Relaxed point defects in B6WO12 (R-3)

Each is one defect in a periodic cell, named by the atoms that it adds and removes. Nearby atoms may have rearranged, and its site needn't be the most stable one. Unless it was free, the lattice is the bulk crystal's, which may come from another functional.

Be in place of one B atom (B23BeO48W4, charge -1), loosely relaxed in r2SCAN+rVV10:
76
Lattice="0 8.2494 5.3951 7.1441 -4.1247 5.3951 7.1441 4.1247 -5.3951" pbc="T T T"
B 8.107 7.276 -1.699
O 9.651 2.999 -1.39
B 10.97 3.437 -1.368
B 11.713 1.162 -1.318
B 2.249 1.645 -1.259
B 9.37 1.655 -1.294
B 4.594 1.155 -1.224
O 4.873 2.504 -1.21
O 9.189 6.493 -1.167
O 6.826 6.899 -1.243
O 8.095 1.223 -1.128
B 3.847 3.432 -1.112
B 5.8 7.81 -1.139
O 4.126 4.732 -0.93
W 3.56 6.161 0.217
O 1.562 -0.297 0.914
O 13.821 1.444 0.998
O 9.758 4.934 0.991
O 6.16 11.199 1.025
O 8.683 -0.221 1.075
O 6.592 1.446 1.096
O 10.189 7.602 1.062
O 3.865 -0.748 1.182
O 11.004 -0.677 1.242
B 6.877 2.766 1.242
B 8.491 4.527 1.222
O 5.181 5.968 1.237
O 9.428 9.841 1.214
O 8.196 3.176 1.25
O 5.871 3.697 1.349
O 2.663 5.047 1.314
B 6.16 5.06 1.331
O 7.486 5.45 1.398
O 4.606 9.434 1.363
O 0.971 3.02 2.083
Be 1.436 4.595 2.093
B 0.125 5.515 3.609
O 1.278 4.597 3.763
O 4.843 -1.617 3.948
O 13.161 5.021 4.047
O 4.097 0.624 4.144
O 6.149 5.046 4.113
O 0.427 6.816 4.134
O 3.288 8.981 4.063
O 10.397 8.985 4.061
O 8.119 -2.911 4.184
O 9.681 -1.132 4.193
O 6.885 2.779 4.185
B 5.856 3.697 4.182
O 8.482 4.553 4.172
B 7.46 5.475 4.178
O 12.709 8.516 4.221
B 8.204 3.196 4.272
O 4.57 3.287 4.257
O 7.717 6.804 4.292
O 5.602 8.505 4.301
O 9.175 2.298 4.476
O 11.682 3.257 4.506
W 3.529 2.055 5.276
W 7.145 8.257 5.378
O 5.091 1.743 6.375
O 6.036 -0.416 6.479
O 6.176 7.026 6.457
B 2.554 7.064 6.5
B 3.307 4.792 6.577
O 4.62 5.238 6.642
B 4.898 6.586 6.571
B 12.039 6.65 6.608
B 9.699 7.14 6.615
O 10.155 3.546 6.667
B 10.443 4.86 6.713
O 9.417 5.795 6.72
B 6.94 -1.418 6.785
B 6.105 0.941 6.751
O 7.237 1.442 7.409
W 7.14 4.086 10.644

Be in place of one B atom (B23BeO48W4, charge +1), loosely relaxed in r2SCAN+rVV10:
76
Lattice="0 8.2494 5.3951 7.1441 -4.1247 5.3951 7.1441 4.1247 -5.3951" pbc="T T T"
W 7.143 4.083 -5.32
O 4.93 2.502 -1.379
O 9.73 2.991 -1.397
O 6.853 6.945 -1.363
B 4.668 1.141 -1.32
B 9.449 1.641 -1.288
B 11.03 3.444 -1.315
O 9.181 6.484 -1.284
B 8.154 7.38 -1.322
B 11.79 1.184 -1.238
B 5.815 7.854 -1.199
B 7.422 9.626 -1.236
O 8.179 1.203 -1.145
B 4.04 3.453 -0.987
O 4.205 4.758 -1.014
B 2.334 1.584 -0.948
O 2.73 2.912 -0.525
W 3.565 6.239 0.158
Be 1.982 3.778 0.567
O 9.731 4.999 0.918
O 10.142 7.67 0.937
O 6.571 1.491 0.974
O 8.657 -0.216 1.096
B 6.865 2.803 1.144
B 8.468 4.566 1.146
O 2.712 4.935 1.118
O 6.137 11.158 1.125
O 1.515 -0.244 1.188
O 13.682 1.427 1.207
B 13.567 2.729 1.234
O 8.181 3.22 1.194
O 5.846 3.737 1.233
B 6.143 5.094 1.245
O 5.154 6.012 1.172
O 3.842 -0.7 1.284
O 10.974 -0.695 1.289
O 7.46 5.495 1.286
O 9.402 9.888 1.301
O 12.498 3.555 1.406
O 4.555 9.41 1.39
O 6.178 5.049 4.042
O 4.93 -1.591 4.084
O 6.924 2.783 4.071
B 5.898 3.703 4.103
O 1.305 4.6 4.068
O 8.519 4.564 4.082
O 13.257 5.087 4.133
B 7.49 5.481 4.12
O 3.332 9.001 4.064
O 10.496 8.984 4.087
O 4.152 0.643 4.189
B 8.237 3.211 4.153
O 4.613 3.271 4.224
O 5.654 8.491 4.18
O 0.554 6.833 4.336
O 7.75 6.804 4.278
O 12.819 8.563 4.349
O 9.224 2.313 4.37
O 11.707 3.311 4.417
O 8.183 -2.84 4.491
W 3.533 2.102 5.237
W 7.168 8.264 5.329
O 7.617 -0.567 6.443
O 6.145 7.079 6.403
O 7.154 0.845 6.463
O 5.032 1.841 6.469
B 3.284 4.853 6.549
B 5.749 0.741 6.599
O 10.112 3.537 6.629
O 4.594 5.285 6.59
B 4.879 6.635 6.56
B 9.659 7.136 6.636
B 10.382 4.866 6.731
B 11.986 6.625 6.68
B 2.538 7.111 6.677
O 9.363 5.79 6.754

Be in place of one B atom (B23BeO48W4, charge +3), loosely relaxed in r2SCAN+rVV10:
76
Lattice="0 8.2494 5.3951 7.1441 -4.1247 5.3951 7.1441 4.1247 -5.3951" pbc="T T T"
B 9.346 1.514 -1.381
O 8.084 1.082 -1.291
B 2.193 1.548 -1.334
O 9.655 2.866 -1.348
O 6.847 6.852 -1.339
B 8.161 7.216 -1.296
B 5.857 7.79 -1.31
B 4.534 1.087 -1.244
O 4.791 2.451 -1.248
B 3.748 3.329 -1.169
B 7.378 9.588 -1.204
O 9.174 6.397 -1.092
B 11.649 0.889 -1.044
B 10.846 3.346 -0.937
O 3.987 4.66 -0.933
O 11.821 2.29 -0.492
W 7.179 12.347 0.031
B 12.816 2.539 0.561
O 13.605 1.528 0.919
O 6.719 1.577 0.94
O 5.179 6.064 0.935
O 8.72 -0.226 0.988
O 10.266 7.771 0.981
O 1.528 -0.159 1.124
O 12.773 3.738 1.148
O 6.193 11.201 1.147
O 11.026 -0.694 1.245
B 6.93 2.894 1.151
O 5.883 3.801 1.194
B 6.172 5.148 1.173
O 9.771 5.159 1.209
O 9.45 9.984 1.237
O 8.232 3.342 1.301
B 8.496 4.692 1.3
O 7.459 5.605 1.321
O 4.625 9.408 1.325
O 3.86 -0.577 1.393
O 2.536 3.86 1.356
O 2.838 5.148 1.461
Be 1.451 4.784 2.263
O 1.271 4.511 3.829
O 10.403 8.866 3.922
O 6.848 2.671 4.036
O 11.687 3.253 4.002
B 5.81 3.584 4.026
O 6.058 4.934 3.991
O 3.23 8.892 4.005
O 9.592 -1.22 4.075
O 4.529 3.126 4.12
O 8.058 -3.018 4.212
B 8.129 3.136 4.165
O 8.398 4.485 4.159
O 13.245 4.998 4.231
B 7.351 5.391 4.166
O 9.168 2.245 4.327
O 12.712 8.363 4.323
O 5.549 8.467 4.347
O 0.589 6.73 4.359
O 7.567 6.71 4.371
O 4.081 0.483 4.481
W 10.804 2.196 5.194
W 3.61 2.129 5.422
W 7.134 8.249 5.366
O 5.213 1.923 6.409
O 10.217 3.528 6.374
B 6.108 0.913 6.586
B 10.461 4.861 6.618
B 3.362 4.972 6.591
B 9.71 7.123 6.578
O 6.181 7.22 6.636
O 4.655 5.415 6.71
O 9.433 5.768 6.673
B 12.052 6.63 6.655
B 4.906 6.77 6.707
B 2.576 7.214 6.675
O 7.407 1.08 6.873

Be in place of one B atom (B23BeO48W4, atomic moments summing to 0.9 μB), loosely relaxed in r2SCAN+rVV10:
76
Lattice="0 8.2494 5.3951 7.1441 -4.1247 5.3951 7.1441 4.1247 -5.3951" pbc="T T T"
O 9.628 3.018 -1.363
B 11.704 1.21 -1.332
B 2.26 1.655 -1.315
B 9.358 1.666 -1.287
B 10.935 3.466 -1.321
B 4.606 1.172 -1.226
O 4.878 2.522 -1.241
B 3.845 3.441 -1.174
B 8.097 7.312 -1.207
O 8.096 1.217 -1.131
B 5.744 7.83 -1.115
O 4.107 4.742 -0.953
O 9.132 6.461 -1.006
O 6.814 6.939 -0.988
W 7.151 0.011 0.001
W 10.697 6.192 0.024
W 3.556 6.14 0.23
O 1.526 -0.278 0.842
O 13.74 1.443 0.945
O 6.183 11.166 0.882
O 8.704 -0.223 1.073
O 6.627 1.459 1.113
O 9.796 4.957 1.149
O 10.176 7.635 1.147
O 3.831 -0.708 1.208
O 11.035 -0.685 1.197
O 5.202 5.978 1.211
O 9.403 9.872 1.166
B 6.907 2.776 1.279
O 1.054 3.013 1.304
O 8.228 3.186 1.347
B 8.515 4.534 1.335
B 6.18 5.07 1.345
O 4.628 9.422 1.268
O 5.898 3.707 1.355
O 2.761 4.986 1.367
O 7.506 5.46 1.457
Be 1.501 4.394 1.98
O 1.242 4.45 3.653
O 13.138 5 3.904
O 4.826 -1.569 3.973
O 0.467 6.741 3.959
O 10.406 9.01 4.045
O 8.119 -2.922 4.13
O 9.683 -1.125 4.077
O 6.125 5.036 4.14
O 3.297 8.99 4.064
O 4.049 0.656 4.244
B 5.826 3.694 4.235
O 8.453 4.53 4.204
B 7.439 5.463 4.208
O 12.735 8.581 4.203
O 6.845 2.766 4.257
B 8.17 3.176 4.326
O 4.534 3.29 4.344
O 7.697 6.791 4.324
O 5.61 8.521 4.316
O 9.137 2.271 4.54
O 11.639 3.274 4.475
O 5.953 -0.374 6.267
B 6.914 -1.344 6.393
O 5.116 1.814 6.465
B 12.052 6.634 6.52
B 2.536 7.094 6.478
O 6.153 7.066 6.496
B 3.292 4.833 6.619
B 4.879 6.633 6.614
B 9.719 7.137 6.6
B 6.111 0.932 6.664
O 10.18 3.535 6.672
B 10.459 4.852 6.682
O 4.596 5.282 6.714
O 9.441 5.791 6.716
O 7.293 1.318 7.31
B 7.248 1.3 8.823
W 7.194 3.963 10.47

Be in place of one B atom (B23BeO48W4, charge +2, atomic moments summing to 0.8 μB), loosely relaxed in r2SCAN+rVV10:
76
Lattice="0 8.2494 5.3951 7.1441 -4.1247 5.3951 7.1441 4.1247 -5.3951" pbc="T T T"
B 2.201 1.531 -1.363
B 9.334 1.539 -1.361
O 9.666 2.888 -1.367
O 6.851 6.839 -1.38
B 8.166 7.216 -1.339
B 5.851 7.765 -1.32
B 7.367 9.57 -1.257
B 4.543 1.075 -1.241
O 8.071 1.127 -1.249
O 4.792 2.439 -1.224
B 3.74 3.311 -1.154
O 9.176 6.393 -1.125
B 11.639 0.91 -1.045
B 10.861 3.369 -0.967
O 3.966 4.641 -0.911
O 11.829 2.309 -0.51
W 7.127 0.008 -0.013
B 12.834 2.573 0.558
O 13.638 1.556 0.865
O 5.222 6.067 0.92
O 8.72 -0.221 1.007
O 6.669 1.547 0.985
O 10.204 7.762 0.967
O 1.538 -0.144 1.086
O 12.765 3.755 1.149
O 6.199 11.224 1.144
O 11.03 -0.68 1.243
B 6.922 2.864 1.16
O 5.896 3.796 1.201
B 6.196 5.141 1.172
O 9.788 5.1 1.171
O 9.427 9.987 1.224
O 8.231 3.304 1.284
B 8.51 4.652 1.285
O 7.488 5.576 1.328
O 4.645 9.428 1.336
O 3.862 -0.594 1.359
O 2.581 3.79 1.401
O 2.835 5.122 1.494
Be 1.434 4.799 2.19
O 1.267 4.506 3.796
O 10.386 8.882 3.945
O 11.683 3.222 4.04
O 6.069 4.962 4.032
O 3.241 8.877 3.989
O 9.59 -1.24 4.064
O 6.842 2.696 4.071
O 4.523 3.165 4.132
B 5.809 3.613 4.057
O 8.065 -3.046 4.154
B 8.129 3.148 4.214
O 8.405 4.497 4.18
O 13.236 4.976 4.214
B 7.368 5.417 4.187
O 0.56 6.718 4.346
O 5.552 8.445 4.335
O 12.697 8.376 4.309
O 4.106 0.5 4.43
O 9.154 2.256 4.41
O 7.604 6.734 4.367
W 10.821 2.175 5.254
W 3.611 2.122 5.416
W 0.035 8.224 5.389
O 5.16 1.926 6.41
O 10.248 3.534 6.425
B 6.103 0.939 6.633
B 10.483 4.87 6.634
B 3.325 4.955 6.579
B 9.712 7.131 6.58
B 2.572 7.212 6.645
O 6.18 7.171 6.612
O 4.622 5.388 6.708
O 9.449 5.773 6.673
B 12.062 6.649 6.655
B 4.901 6.739 6.687
O 7.346 1.208 6.98
